Relaxed point defects in Cu2CdSiSe4 (Pmn21)

Each is one defect in a periodic cell, named by the atoms that it adds and removes. Nearby atoms may have rearranged, and its site needn't be the most stable one. Unless it was free, the lattice is the bulk crystal's, which may come from another functional.

As in place of one Se atom (AsCd6Cu12Se23Si6, atomic moments summing to 0.8 μB), relaxed in r2SCAN:
48
Lattice="0 6.8092 -6.5691 8.0161 0 -6.5691 -8.0161 -6.8092 -6.5691" pbc="T T T"
Cu -1.988 -1.16 -16.428
Se -0.003 -2.359 -15.78
Se -1.844 1.095 -15.544
As 1.853 1.059 -15.477
Cu 2.002 1.12 -13.155
Cd 0.01 -2.356 -13.115
Si -4.009 -2.2 -13.09
Cu -2.015 1.178 -13.143
Si 4.001 4.59 -13.117
Se 3.985 2.361 -12.498
Se -2.19 -1.072 -12.254
Se 5.816 5.721 -12.258
Se -5.842 -1.101 -12.236
Se 2.203 -1.116 -12.187
Se -0.013 -4.8 -12.123
Se 0.012 1.979 -12.087
Cu -1.964 -1.152 -9.851
Cd -4.089 2.286 -9.857
Cu 2.028 5.657 -9.851
Si 0.043 -4.65 -9.814
Cd -3.989 -4.419 -9.84
Cu 2.005 -1.158 -9.781
Cu -5.994 -1.142 -9.823
Si 0.008 2.212 -9.807
Cd 4.03 2.389 -9.842
Se 0.005 -2.388 -9.231
Se 0.018 4.449 -9.224
Se -6.189 -5.7 -8.969
Se -1.811 1.105 -8.961
Se 1.839 1.116 -8.961
Se 6.195 1.093 -8.957
Se -3.987 -1.968 -8.803
Se 4.025 -2.028 -8.831
Se 4.014 4.823 -8.803
Cu -6.023 -5.642 -6.555
Cd -0.005 -2.406 -6.582
Cu -2.022 1.179 -6.564
Cu 2.014 1.157 -6.556
Cu 5.994 1.169 -6.556
Cd -0.018 4.433 -6.567
Si -4.004 -2.207 -6.513
Se -4.016 -4.438 -5.966
Se 3.987 2.383 -5.93
Se -2.173 -1.085 -5.694
Se 2.18 -1.115 -5.687
Se 0.001 1.994 -5.53
Cu -1.982 -1.164 -3.292
Si 0.005 2.211 -3.246

As in place of one Se atom (AsCd12Cu24Se47Si12, charge -1), relaxed in r2SCAN:
96
Lattice="8.0161 6.8092 -6.5691 -8.0161 6.8092 -6.5691 0 13.6185 6.5691" pbc="T T T"
Se -0.017 15.615 -12.097
Cu -1.959 12.438 -9.834
Cu 1.973 12.49 -9.843
Si 0.056 15.767 -9.77
Se 0.014 11.198 -9.209
Se -0.029 18.031 -9.234
Se -1.86 14.711 -8.974
As 1.814 14.616 -8.896
Se -4.015 11.647 -8.825
Se 4.006 11.613 -8.822
Cu -2.019 7.992 -6.568
Cu 2.006 7.991 -6.56
Cu 6.004 7.992 -6.565
Cu -2.05 14.81 -6.575
Cu 1.981 14.838 -6.586
Cd 0.015 18.017 -6.593
Cu -2.02 21.607 -6.567
Cu 2.009 21.601 -6.569
Cu -6.012 8.01 -6.54
Cd 0.014 11.26 -6.546
Si -4.013 11.416 -6.53
Si 3.999 11.427 -6.53
Cd 0.003 24.86 -6.532
Se -4 9.217 -5.921
Se 4.001 9.209 -5.931
Se -4.034 16.021 -5.914
Se 3.99 16.033 -5.894
Se -5.838 12.539 -5.684
Se -2.19 12.545 -5.692
Se 5.823 12.55 -5.693
Se 2.191 12.553 -5.663
Se -2.175 19.34 -5.69
Se 2.173 19.34 -5.677
Se -0.006 8.808 -5.528
Se -0.025 15.602 -5.513
Se -0.007 22.412 -5.532
Cu 1.955 5.638 -3.255
Cu -2.004 5.681 -3.283
Cd 4.003 9.196 -3.271
Cu -6.034 12.418 -3.28
Cu -2 12.427 -3.295
Cu 1.983 12.428 -3.275
Cu 6.011 12.435 -3.294
Cd -4.02 15.986 -3.256
Cu -1.979 19.23 -3.293
Cu 1.994 19.231 -3.276
Cd 3.998 22.798 -3.253
Si -0.022 9.002 -3.229
Cd -4.208 9.127 -3.234
Si -0.021 15.814 -3.228
Cd 4 16.017 -3.249
Si -0.018 22.605 -3.234
Cd -4.02 22.819 -3.244
Se -0.031 4.412 -2.629
Se -0.007 11.223 -2.628
Se 0.001 18.028 -2.616
Se -1.862 7.932 -2.407
Se 1.813 7.901 -2.383
Se -6.204 14.686 -2.396
Se -1.838 14.685 -2.386
Se 1.815 14.701 -2.396
Se 6.177 14.697 -2.396
Se -1.843 21.485 -2.399
Se 1.814 21.492 -2.393
Se -4.005 11.626 -2.253
Se -4.002 18.43 -2.251
Se 3.998 11.639 -2.24
Se 4.008 18.45 -2.227
Cd -0.011 4.418 0.038
Cu -2.059 8.004 -0.005
Cu 1.984 7.996 0.03
Cd -0.013 11.236 0.03
Si -4.016 11.428 0.032
Si 4.002 11.428 0.05
Cu -2.017 14.799 0.008
Cu 2.007 14.802 -0.002
Cd -0.007 18.054 0.043
Si -4.02 18.23 0.045
Si 4.004 18.232 0.064
Se -4.015 16.01 0.649
Se 4.001 16.011 0.658
Se -2.192 12.542 0.898
Se 2.174 12.543 0.894
Se -5.833 19.354 0.888
Se -2.194 19.353 0.889
Se 2.178 19.352 0.905
Se 5.831 19.351 0.897
Se -0.034 8.797 1.048
Se -0.004 15.611 1.045
Si -0.012 9 3.34
Cu -1.985 12.421 3.291
Cu 1.998 12.43 3.299
Si -0.007 15.814 3.341
Se 0.003 11.216 3.944
Se -1.828 14.684 4.171
Se 1.819 14.696 4.184

One interstitial H atom (Cd6Cu12HSe24Si6, charge +1), relaxed in r2SCAN:
49
Lattice="0 6.8092 -6.5691 8.0161 0 -6.5691 -8.0161 -6.8092 -6.5691" pbc="T T T"
Cu -1.967 -1.169 -16.434
Se 0.019 -2.36 -15.802
Se 1.866 1.13 -15.552
Se -1.783 1.081 -15.544
Cu -1.996 1.152 -13.162
Cd 0.053 -2.408 -13.142
Si -3.869 -2.304 -13.147
Cu 2.013 1.151 -13.141
Si 4.001 4.594 -13.1
H -5.727 -0.01 -12.835
Se 4.004 2.362 -12.531
Se -2.141 -1.097 -12.268
Se 2.208 -1.102 -12.251
Se -5.826 -1.386 -12.168
Se 5.816 5.724 -12.246
Se -0.036 -4.867 -12.099
Se 0.013 1.987 -12.122
Cu -1.948 -1.159 -9.87
Cu 2.037 -1.166 -9.856
Cd 4.037 2.362 -9.884
Si 0.035 -4.587 -9.808
Cd -3.914 -4.407 -9.839
Cu -5.997 -1.122 -9.766
Si 0.028 2.206 -9.842
Cd -3.947 2.417 -9.82
Cu 2.041 5.664 -9.837
Se 0.036 4.447 -9.26
Se 0.033 -2.365 -9.226
Se -6.159 -5.664 -9.007
Se -1.793 1.094 -8.978
Se 1.845 1.1 -8.998
Se 6.216 1.09 -8.987
Se -3.968 -1.978 -8.817
Se 4.033 -1.965 -8.808
Se 4.039 4.805 -8.828
Cu -6.065 -5.031 -6.73
Cd -0.184 4.332 -6.655
Cd 0.015 -2.381 -6.565
Cu 2.018 1.134 -6.605
Cu 5.984 1.137 -6.617
Cu -2.004 1.184 -6.587
Si -3.968 -2.173 -6.533
Se -3.956 -4.407 -5.922
Se 4.01 2.322 -5.934
Se -2.154 -1.065 -5.692
Se 2.195 -1.1 -5.669
Se 0.031 1.967 -5.546
Cu -1.963 -1.171 -3.301
Si 0.007 2.226 -3.27

One interstitial H atom (Cd6Cu12HSe24Si6, charge -1), loosely relaxed in r2SCAN:
49
Lattice="0 6.8092 -6.5691 8.0161 0 -6.5691 -8.0161 -6.8092 -6.5691" pbc="T T T"
Cu -1.994 -0.993 -16.432
Se -0.059 -2.37 -15.816
Se -1.581 1.204 -15.61
Se 1.875 0.986 -15.456
Cu -2.036 1.159 -13.279
Cd -0.017 -2.438 -13.154
Si -4.032 -2.193 -13.086
Cu 1.961 1.097 -13.064
Si 3.966 4.584 -13.104
Se 3.946 2.36 -12.483
Se -2.198 -1.071 -12.273
Se 5.777 5.722 -12.267
Se -0.101 -4.896 -12.221
Se 2.141 -1.154 -12.189
Se -5.852 -1.078 -12.244
Se -0.041 1.97 -12.073
H 1.75 -3.671 -10.628
Si 0.542 -4.318 -10.058
Cu -2.067 -1.11 -9.877
Cd -3.797 -4.506 -9.799
Cu -6.03 -1.231 -9.837
Cu 1.931 -1.069 -9.765
Si -0.002 2.24 -9.8
Cd -4.046 2.312 -9.844
Cd 4.058 2.449 -9.835
Cu 2.017 5.657 -9.834
Se -0.072 -2.246 -9.159
Se -0.01 4.475 -9.212
Se -6.158 -5.676 -9.027
Se 6.188 1.079 -8.991
Se 1.851 1.194 -8.959
Se -1.815 1.119 -8.938
Se -4.034 -2.038 -8.801
Se 3.95 -2.015 -8.815
Se 4.032 4.867 -8.8
Cu -6.056 -5.594 -6.621
Cu 1.957 1.148 -6.558
Cu 5.858 1.161 -6.605
Cd -0.058 -2.416 -6.548
Si -4.053 -2.24 -6.516
Cu -2.07 1.162 -6.548
Cd -0.023 4.453 -6.545
Se -4.019 -4.477 -5.955
Se 3.921 2.392 -5.913
Se -2.238 -1.099 -5.676
Se 2.143 -1.119 -5.674
Se -0.043 1.999 -5.541
Cu -2.034 -1.19 -3.281
Si 0.005 2.214 -3.254

One interstitial H atom (Cd6Cu12HSe24Si6, atomic moments summing to 0.6 μB), relaxed in r2SCAN:
49
Lattice="0 6.8092 -6.5691 8.0161 0 -6.5691 -8.0161 -6.8092 -6.5691" pbc="T T T"
Cu -1.932 -1.13 -16.401
H 1.472 -0.207 -16.229
Se -0.015 -2.453 -15.746
Se -1.87 1.142 -15.53
Se 1.804 1.491 -15.348
Cd -0.012 -2.397 -13.091
Si -3.994 -2.24 -13.135
Cu -2.056 1.195 -13.142
Si 4.001 4.612 -13.051
Cu 1.982 1.214 -12.986
Se 4 2.379 -12.46
Se -5.819 -1.171 -12.268
Se -2.203 -1.071 -12.28
Se 2.161 -1.088 -12.223
Se 5.84 5.718 -12.218
Se -0.01 -4.816 -12.031
Se -0.056 2.011 -12.048
Cu -5.967 -1.642 -9.967
Cu -2.022 -1.02 -9.905
Si -0.073 -4.467 -9.757
Cd -4.111 -4.376 -9.843
Cu 1.964 -1.132 -9.828
Si -0.036 2.248 -9.772
Cd 4.006 2.349 -9.811
Cd -3.975 2.521 -9.837
Cu 2.035 5.645 -9.807
Se -0.084 -2.243 -9.208
Se 0.012 4.465 -9.175
Se -6.229 -5.735 -8.897
Se 6.142 1.013 -8.923
Se 1.776 1.123 -8.943
Se -1.874 1.169 -8.91
Se -3.958 -1.948 -8.777
Se 3.975 -1.897 -8.755
Se 4.056 4.801 -8.842
Cu -6.033 -5.673 -6.492
Cd -0.005 -2.375 -6.55
Si -4.034 -2.202 -6.503
Cu -2.029 1.162 -6.511
Cu 2.007 1.153 -6.546
Cu 6.009 1.161 -6.526
Cd -0.028 4.374 -6.522
Se -4.056 -4.432 -5.904
Se 4 2.352 -5.928
Se -2.207 -1.096 -5.656
Se 2.175 -1.101 -5.633
Se -0.002 1.944 -5.48
Cu -1.995 -1.225 -3.273
Si -0.059 2.137 -3.19

One interstitial Ag atom (AgCd6Cu12Se24Si6, charge -1), relaxed in r2SCAN:
49
Lattice="0 6.8092 -6.5691 8.0161 0 -6.5691 -8.0161 -6.8092 -6.5691" pbc="T T T"
Cu -1.958 -1.039 -16.384
Se -0.03 -2.403 -15.826
Se -1.61 1.196 -15.642
Se 1.728 0.855 -15.193
Cu -1.784 0.995 -13.278
Cd -0.016 -2.499 -13.181
Si -4.018 -2.208 -13.064
Si 4.002 4.635 -13.04
Cu 1.996 1.186 -12.883
Se 3.993 2.402 -12.424
Se -0.223 -4.961 -12.251
Se 2.194 -1.166 -12.268
Se -2.145 -1.134 -12.251
Se -5.821 -1.047 -12.24
Se 5.811 5.739 -12.198
Se -0.022 2.034 -12.008
Ag 2.283 -3.825 -11.358
Si 0.424 -4.482 -9.925
Cu 2.021 -1.282 -9.865
Cu -6.051 -1.182 -9.853
Cu -1.952 -1.16 -9.875
Cd 3.963 2.428 -9.779
Cu 2.028 5.617 -9.808
Cd -3.873 -4.446 -9.722
Si 0.001 2.221 -9.735
Cd -4.093 2.209 -9.466
Se -6.224 -5.71 -9.075
Se -0.016 -2.296 -9.103
Se 6.127 1.043 -9.05
Se 0.022 4.447 -9.144
Se 1.817 1.072 -8.957
Se -4 -1.917 -8.914
Se -1.799 1.056 -8.916
Se 4.05 4.86 -8.774
Se 4.03 -1.971 -8.718
Cu -6.148 -5.639 -6.684
Si -3.973 -2.265 -6.654
Cu 5.748 1.107 -6.688
Cu 1.954 1.143 -6.565
Cd -0.023 -2.351 -6.502
Cu -2.083 1.121 -6.535
Cd -0.005 4.473 -6.486
Se -3.868 -4.544 -6.448
Se 3.894 2.389 -5.874
Se -2.244 -1.124 -5.656
Se 2.174 -1.096 -5.619
Se -0.06 1.997 -5.569
Cu -1.971 -1.242 -3.272
Si -0.052 2.187 -3.286

One interstitial Ag atom (AgCd6Cu12Se24Si6, atomic moments summing to 0.6 μB), relaxed in r2SCAN:
49
Lattice="0 6.8092 -6.5691 8.0161 0 -6.5691 -8.0161 -6.8092 -6.5691" pbc="T T T"
Cu -1.969 -1.178 -16.459
Se 0.005 -2.371 -15.813
Se -1.799 1.071 -15.531
Se 1.825 1.097 -15.489
Cd -0.152 -2.501 -13.181
Si -4.034 -2.206 -13.057
Cu -2.019 1.145 -13.147
Cu 2.033 1.087 -13.052
Si 4.021 4.63 -13.145
Se 3.971 2.415 -12.438
Se 2.119 -1.266 -12.348
Se 5.839 5.738 -12.27
Se -5.865 -1.132 -12.214
Se -2.204 -1.095 -12.227
Se 0.027 -4.883 -12.077
Se -0.01 1.891 -12.045
Ag 4.037 0.109 -10.889
Cd -3.969 -4.5 -9.876
Cu 1.972 -1.182 -9.859
Cu 1.998 5.616 -9.874
Si 0.021 -4.619 -9.802
Cu -6.008 -1.151 -9.812
Cu -1.988 -1.167 -9.842
Si -0.062 2.178 -9.761
Cd -4.019 2.345 -9.849
Cd 4.008 2.565 -9.705
Se -0.001 -2.386 -9.225
Se 0.018 4.42 -9.208
Se -6.168 -5.73 -8.996
Se -4.009 -2.056 -8.87
Se 4.031 -1.998 -8.871
Se -1.888 1.072 -8.91
Se 1.763 1.111 -8.93
Se 6.247 1.114 -8.918
Se 4.013 4.957 -8.757
Cu -6.022 -5.711 -6.6
Cd 0.177 -2.542 -6.587
Si -4.012 -2.337 -6.604
Cu -2.106 1.077 -6.47
Cu 1.96 1.171 -6.544
Cu 5.999 1.194 -6.532
Cd -0.025 4.384 -6.543
Se 3.97 2.356 -5.958
Se -4.04 -4.533 -5.94
Se -2.102 -1.277 -5.808
Se 2.203 -1.087 -5.685
Se -0.052 1.951 -5.512
Cu -1.906 -1.18 -3.33
Si 0.029 2.204 -3.228

One interstitial Ag atom (AgCd12Cu24Se48Si12, charge +1), relaxed in r2SCAN:
97
Lattice="8.0161 6.8092 -6.5691 -8.0161 6.8092 -6.5691 0 13.6185 6.5691" pbc="T T T"
Se -0.012 15.604 -12.105
Cu -1.963 12.419 -9.849
Cu 1.948 12.438 -9.848
Si -0.022 15.812 -9.813
Se 0.005 11.199 -9.183
Se -0.002 18.031 -9.222
Se -1.841 14.691 -8.968
Se 1.799 14.698 -8.972
Se -3.989 11.622 -8.812
Se 4.01 11.846 -8.742
Cu -6.01 7.997 -6.56
Cu -2.01 7.999 -6.566
Cu 5.993 7.99 -6.56
Cu -2.062 14.804 -6.571
Cu 1.949 14.785 -6.572
Cd -0.154 17.947 -6.588
Cu -2.011 21.628 -6.561
Cu 2.008 7.984 -6.55
Cd -0.017 11.234 -6.528
Si -4.01 11.422 -6.52
Si 3.993 11.446 -6.47
Cu 2.051 21.562 -6.516
Cd -0.005 24.846 -6.526
Se 3.987 15.938 -5.955
Se -4.011 9.201 -5.94
Se 3.998 9.215 -5.937
Se -4.013 16.038 -5.888
Se 2.134 19.226 -5.752
Se -5.837 12.543 -5.69
Se -2.191 12.547 -5.681
Se 2.156 12.546 -5.655
Se -2.198 19.373 -5.672
Se 5.839 12.524 -5.649
Se 0.001 8.796 -5.531
Se -0.037 15.564 -5.502
Se 0.021 22.399 -5.528
Ag 4.029 20.575 -4.277
Cu -1.945 5.614 -3.282
Cu 2.017 5.616 -3.26
Cd -4.003 9.132 -3.29
Cd 4.004 9.193 -3.273
Cu -6.018 12.439 -3.294
Cu -1.998 12.441 -3.287
Cu 1.993 12.441 -3.272
Cu 6.022 12.439 -3.261
Cd 3.998 15.941 -3.293
Cu 1.992 19.189 -3.263
Cu -1.964 19.255 -3.289
Si 0.011 8.999 -3.24
Si -0.021 15.798 -3.21
Cd -4.013 16.003 -3.228
Si 0.002 22.613 -3.24
Cd -4.016 22.799 -3.231
Cd 3.988 23.118 -3.168
Se -0.002 11.219 -2.651
Se 0.016 4.402 -2.63
Se -0.008 18.019 -2.615
Se -1.804 7.879 -2.395
Se 1.836 7.884 -2.396
Se -6.183 14.683 -2.369
Se -1.844 14.686 -2.361
Se 1.811 14.693 -2.377
Se 6.192 14.698 -2.381
Se -1.813 21.502 -2.389
Se 1.857 21.529 -2.39
Se -4.01 11.586 -2.296
Se 4.004 11.632 -2.24
Se 4.03 18.364 -2.218
Se -3.988 18.466 -2.25
Cd 0.001 4.422 0.026
Cu -2.012 7.941 0.01
Cu 2.052 7.992 0.002
Cd 0.166 11.122 -0.022
Si -4.013 11.323 -0.023
Cu 2 14.815 0.01
Cd 0.002 18.035 0.045
Si -4.003 18.308 0.037
Si 4.002 11.435 0.053
Cu -2.088 14.746 0.067
Si 4.006 18.218 0.089
Se 4.002 16.002 0.678
Se -4.021 16.089 0.671
Se -2.131 12.405 0.806
Se 2.19 12.559 0.908
Se 2.179 19.346 0.902
Se -5.846 19.366 0.894
Se -2.167 19.372 0.896
Se 5.832 19.352 0.9
Se -0.034 15.586 1.04
Se 0.003 8.737 1.056
Si 0.01 8.986 3.348
Cu -1.936 12.413 3.291
Cu 2.004 12.434 3.306
Si -0.001 15.812 3.326
Se 0.03 11.207 3.951
Se -1.865 14.744 4.176
Se 1.808 14.69 4.182

One interstitial Mg atom (Cd6Cu12MgSe24Si6, charge +2), relaxed in r2SCAN:
49
Lattice="0 6.8092 -6.5691 8.0161 0 -6.5691 -8.0161 -6.8092 -6.5691" pbc="T T T"
Cu -2.006 -1.159 -16.391
Se -0.026 -2.375 -15.764
Se 1.934 1.109 -15.592
Se -1.776 1.071 -15.487
Cu 2.024 1.183 -13.168
Cd 0.173 -2.489 -13.146
Si -4.006 -2.312 -13.147
Cu -2.071 1.162 -13.096
Si 3.986 4.655 -13.022
Se 3.991 2.399 -12.538
Se -5.833 -1.173 -12.269
Se -2.159 -1.168 -12.29
Se 2.212 -1.061 -12.25
Se 5.818 5.762 -12.195
Se -0.005 -4.879 -12.094
Se -0.01 1.956 -12.139
Mg -3.984 0.106 -10.822
Cd -3.969 -4.566 -9.887
Cu 1.985 -1.129 -9.868
Si -0.026 2.211 -9.865
Cd 4.003 2.335 -9.872
Si 0.028 -4.629 -9.824
Cu -6.037 -1.255 -9.81
Cu -1.92 -1.269 -9.835
Cu 1.994 5.65 -9.8
Cd -3.982 2.801 -9.709
Se 0.072 -2.41 -9.204
Se -0.014 4.427 -9.229
Se -1.922 1.1 -9.022
Se 1.761 1.109 -8.984
Se 6.203 1.097 -8.982
Se -6.19 -5.71 -8.949
Se -3.989 -2.09 -8.821
Se 3.998 4.777 -8.831
Se 4.015 -1.692 -8.709
Cu 1.989 1.133 -6.593
Cu -2.026 1.213 -6.591
Cu 6.001 1.167 -6.606
Cd -0.19 4.357 -6.598
Cu -5.988 -5.67 -6.544
Cd 0.028 -2.396 -6.542
Si -3.975 -2.146 -6.507
Se 3.988 2.301 -5.958
Se -4.036 -4.418 -5.865
Se -2.149 -1.054 -5.713
Se 2.152 -1.084 -5.619
Se 0.016 1.976 -5.532
Cu -1.945 -1.149 -3.321
Si 0.008 2.206 -3.245

One interstitial Mg atom (Cd6Cu12MgSe24Si6), loosely relaxed in r2SCAN:
49
Lattice="0 6.8092 -6.5691 8.0161 0 -6.5691 -8.0161 -6.8092 -6.5691" pbc="T T T"
Cu -2.076 -1.084 -16.422
Si -0.276 1.724 -16.063
Se -0.036 -2.271 -15.864
Se 2.267 1.173 -15.633
Se -2.444 1.111 -15.456
Cu 2.033 1.235 -13.251
Cd -0.147 -2.421 -13.236
Si -4.062 -2.185 -13.13
Cu -2.11 1.176 -13.093
Si 4.01 4.644 -13.119
Se 4.028 2.416 -12.52
Se -5.865 -1.071 -12.264
Se -2.236 -1.086 -12.254
Se 2.128 -1.138 -12.27
Se 5.827 5.772 -12.281
Se 0.01 1.976 -12.172
Se -0.052 -4.769 -12.005
Mg 1.979 -3.623 -10.728
Cd -4.323 -4.253 -9.944
Cu -1.943 -1.378 -9.917
Cu -5.993 -1.109 -9.854
Si 0.197 2.171 -9.873
Cd 4.163 2.451 -9.889
Cu 1.951 5.705 -9.867
Cu 1.983 -1.158 -9.818
Cd -3.392 2.14 -9.421
Se 0.004 4.396 -9.262
Se 0.002 -2.539 -9.206
Se 2.053 1.126 -9.044
Se 6.196 1.077 -8.998
Se -6.3 -5.678 -8.946
Se 4.027 -2.044 -8.859
Se -1.318 0.794 -8.874
Se -3.98 -1.924 -8.802
Se 3.924 4.822 -8.834
Cd 0.025 -2.358 -6.594
Cu -2.009 1.219 -6.587
Cu 2.021 1.19 -6.629
Cu 6.01 1.224 -6.62
Cd -0.019 4.459 -6.593
Cu -6.075 -5.59 -6.543
Si -4.002 -2.19 -6.541
Se 3.989 2.404 -5.978
Se -4.072 -4.36 -5.756
Se -2.181 -1.059 -5.721
Se 2.185 -1.062 -5.702
Se 0.028 2.029 -5.542
Cu -1.988 -1.187 -3.345
Si -0.042 2.266 -3.261

One interstitial Mg atom (Cd6Cu12MgSe24Si6, charge +1, atomic moments summing to 0.6 μB), loosely relaxed in r2SCAN:
49
Lattice="0 6.8092 -6.5691 8.0161 0 -6.5691 -8.0161 -6.8092 -6.5691" pbc="T T T"
Cu -2.009 -1.148 -16.391
Se -0.03 -2.372 -15.763
Se -1.855 1.097 -15.484
Se 1.824 1.099 -15.546
Si -4.005 -2.327 -13.165
Cd 0.203 -2.503 -13.133
Cu -2.084 1.149 -13.076
Cu 1.991 1.193 -13.147
Si 3.987 4.65 -13.036
Se 3.985 2.397 -12.542
Se -5.862 -1.206 -12.322
Se -2.13 -1.2 -12.346
Se 2.226 -1.053 -12.258
Se 5.823 5.749 -12.204
Se -0.003 -4.889 -12.067
Se -0.028 1.979 -12.116
Mg -3.979 0.071 -10.875
Cd -4 -4.457 -9.869
Cu -6.081 -1.215 -9.857
Cu -1.873 -1.23 -9.883
Cu 2.007 -1.15 -9.885
Cd 4.032 2.328 -9.883
Si -0.026 -4.621 -9.787
Si 0.011 2.219 -9.835
Cu 1.997 5.675 -9.802
Cd -3.994 2.665 -9.646
Se 0.073 -2.394 -9.197
Se -0.003 4.444 -9.233
Se -1.82 1.094 -8.977
Se 1.816 1.106 -8.995
Se 6.21 1.088 -8.971
Se -6.177 -5.684 -8.924
Se -3.987 -1.959 -8.926
Se 3.996 4.772 -8.851
Se 4.021 -1.767 -8.732
Si -3.973 -2.175 -6.578
Cu 1.99 1.129 -6.603
Cu -2.016 1.23 -6.572
Cu 6.011 1.168 -6.593
Cd -0.175 4.34 -6.604
Cu -5.966 -5.671 -6.507
Cd -0.01 -2.377 -6.532
Se 3.99 2.292 -5.952
Se -4.029 -4.457 -5.754
Se -2.167 -1.031 -5.717
Se 2.154 -1.088 -5.628
Se 0.028 1.969 -5.511
Cu -1.957 -1.161 -3.338
Si 0.013 2.208 -3.228

One interstitial N atom (Cd6Cu12NSe24Si6, charge -3), loosely relaxed in r2SCAN:
49
Lattice="0 6.8092 -6.5691 8.0161 0 -6.5691 -8.0161 -6.8092 -6.5691" pbc="T T T"
Cu -1.941 -1.298 -16.488
Se -1.858 0.974 -15.667
Se 1.98 0.96 -15.721
Se 0.048 -2.282 -15.579
Si -4.177 -2.147 -13.251
Cu 2.013 1.03 -13.325
Cu -2.021 1.079 -13.299
Si 4.008 4.691 -13.177
Cd -0.08 -2.011 -12.568
Se 3.914 2.444 -12.614
Se -6.025 -1.113 -12.346
Se 2.44 -1.111 -12.306
Se -2.53 -1.027 -12.284
Se 0.016 1.857 -12.283
Se 5.871 5.741 -12.318
Se 0.016 -4.631 -12.007
N -0.034 -0.825 -10.635
Si -0.039 0.793 -10.269
Cd -3.964 -4.423 -9.978
Cd 3.928 2.423 -9.97
Cu -5.948 -1.317 -9.935
Cd -3.907 2.522 -9.923
Cu 1.749 -1.284 -9.836
Cu 1.869 5.824 -9.774
Si 0.069 -4.695 -9.667
Cu -1.585 -1.422 -9.569
Se -0.098 4.573 -9.409
Se -3.798 -2.011 -8.962
Se 1.816 1.277 -8.966
Se 3.916 4.864 -8.951
Se -6.185 -5.542 -8.943
Se 3.915 -1.846 -8.883
Se -1.873 1.239 -8.917
Se 6.15 1.285 -8.946
Se 0.203 -2.837 -8.488
Cd -0.082 4.403 -6.873
Si -3.852 -2.189 -6.666
Cu 1.929 1.254 -6.596
Cu -6.049 -5.562 -6.518
Cu -2.018 1.336 -6.532
Cu 6.068 1.259 -6.517
Se 3.948 2.42 -6.058
Se -3.943 -4.406 -6.014
Cd 0.083 -2.391 -5.674
Se -2.13 -0.976 -5.731
Se 2.293 -0.948 -5.647
Se -0.008 2.106 -5.466
Cu -2.044 -0.963 -3.269
Si -0.005 2.375 -3.181

One interstitial N atom (Cd6Cu12NSe24Si6, charge -1), loosely relaxed in r2SCAN:
49
Lattice="0 6.8092 -6.5691 8.0161 0 -6.5691 -8.0161 -6.8092 -6.5691" pbc="T T T"
Cu -1.896 -1.105 -16.405
Se -0.001 -2.406 -15.636
Se -1.799 1.176 -15.489
Se 1.722 1.165 -15.518
Si -3.938 -2.268 -13.075
Cu 1.915 1.126 -13.132
Cu -2.093 1.155 -13.103
Si 3.952 4.538 -13.08
Cd 0.022 -2.529 -12.923
Se 3.908 2.31 -12.51
Se 0.023 -5.653 -12.3
Se -5.725 -1.135 -12.238
Se -2.158 -1.103 -12.214
Se 2.174 -1.089 -12.185
Se 5.747 5.67 -12.242
Se -0.057 1.968 -12.033
N -0.015 -4.035 -11.366
Cd -3.899 -4.363 -9.894
Cd 3.959 2.463 -9.872
Cu -6.111 -1.118 -9.831
Cu -2.038 -1.113 -9.81
Cu 1.992 -1.101 -9.781
Si -0.044 2.236 -9.758
Cd -4.129 2.395 -9.845
Cu 2.035 5.579 -9.806
Si -0.029 -4.308 -9.719
Se -6.136 -5.701 -9.152
Se -0.003 4.469 -9.163
Se 6.133 1.088 -9.125
Se -0.03 -2.154 -8.961
Se -1.897 1.16 -8.936
Se 1.801 1.161 -8.932
Se 3.987 -1.989 -8.788
Se -4.079 -1.946 -8.798
Se 4.073 4.854 -8.788
Cu -5.943 -5.664 -6.801
Cu 5.963 1.064 -6.761
Si -4.052 -2.199 -6.515
Cu -2.044 1.192 -6.537
Cu 1.995 1.175 -6.528
Cd 0.019 4.524 -6.479
Cd -0.03 -2.373 -6.365
Se 4.065 2.296 -5.985
Se -4.094 -4.433 -5.937
Se -2.243 -1.073 -5.659
Se 2.182 -1.099 -5.63
Se -0.019 2.049 -5.551
Cu -1.999 -1.22 -3.279
Si -0.005 2.22 -3.256

One interstitial N atom (Cd6Cu12NSe24Si6, charge +1), loosely relaxed in r2SCAN:
49
Lattice="0 6.8092 -6.5691 8.0161 0 -6.5691 -8.0161 -6.8092 -6.5691" pbc="T T T"
Cu -2.003 -1.178 -16.434
Se -0.014 -2.39 -15.781
Se 1.85 1.128 -15.577
Se -1.79 1.069 -15.547
Cd -0.365 -2.503 -13.165
Cu -1.932 1.045 -13.169
Cu 2.04 1.428 -13.218
Si 4.027 4.62 -13.076
Si -4.096 -2.248 -13.044
Se 4.068 2.388 -12.502
Se 1.533 -0.68 -12.344
Se 5.851 5.735 -12.262
Se -5.895 -1.16 -12.156
Se 0.052 -4.844 -12.109
Se -2.33 -1.113 -12.136
Se -0.045 2.05 -12.102
N 2.668 -2.066 -11.882
Cu 2.286 -1.172 -10.147
Cd -3.941 2.342 -9.853
Si 0.019 -4.588 -9.827
Cd -3.977 -4.356 -9.763
Si 0.024 2.139 -9.809
Cd 4.063 2.365 -9.827
Cu 2.027 5.657 -9.808
Cu -1.994 -1.253 -9.739
Cu -5.978 -1.215 -9.709
Se 0.084 -2.368 -9.259
Se 0.089 4.348 -9.161
Se 1.878 0.998 -8.996
Se -6.154 -5.716 -8.929
Se -1.783 1.035 -8.931
Se 6.23 1.071 -8.929
Se 4.108 -1.999 -8.823
Se 4.005 4.78 -8.769
Se -4.024 -1.988 -8.569
Cd 0.023 -2.332 -6.624
Cu 2.03 1.1 -6.58
Cu -5.962 -5.715 -6.524
Cu -1.984 1.089 -6.538
Cu 6.013 1.212 -6.532
Cd -0.02 4.364 -6.504
Si -3.951 -2.395 -6.277
Se -3.893 -4.645 -5.908
Se 3.973 2.339 -5.872
Se -2.136 -1.139 -5.599
Se 2.203 -1.126 -5.648
Se 0.026 1.925 -5.506
Cu -1.837 -1.194 -3.234
Si 0.038 2.176 -3.223
